Relaxed surfaces of Zr2Pd (I4/mmm)

Miller indices refer to the conventional cell with roughly a = 3.3 Å, c = 10.9 Å. A slab's termination, or an adsorbate's site, needn't be the most stable one. Unless it was free, the lattice is the bulk crystal's, which may come from another functional.

A (103) slab with C added as an adsorbate (CPd8Zr16), relaxed in RPBE with the first 12 atoms held:
25
Lattice="6.7306 0 0 -1.6827 7.4465 0 0 0 22.5664" pbc="T T F"
Zr 0 5.316 6.324
Zr 3.365 5.316 6.324
Zr 0 0.505 6.366
Zr 3.365 0.505 6.366
Pd 1.683 2.934 6.53
Pd 5.048 2.934 6.53
Pd 1.683 0.603 8.625
Pd 5.048 0.603 8.625
Zr 0 3.02 8.727
Zr 3.365 3.02 8.727
Zr 1.683 5.681 8.888
Zr 5.048 5.681 8.888
Zr -0.013 0.681 11.225
Zr 3.382 0.714 11.239
Zr 1.657 3.353 11.309
Zr 5.069 3.396 11.34
Pd 3.338 5.692 11.294
Pd 0.031 5.79 11.39
Pd 3.281 3.455 13.458
Pd 0.079 3.534 13.557
Zr 1.671 1.147 13.761
Zr 1.777 5.942 13.812
Zr 4.996 5.891 13.798
Zr 5.074 1.276 13.866
C 3.41 6.829 14.801
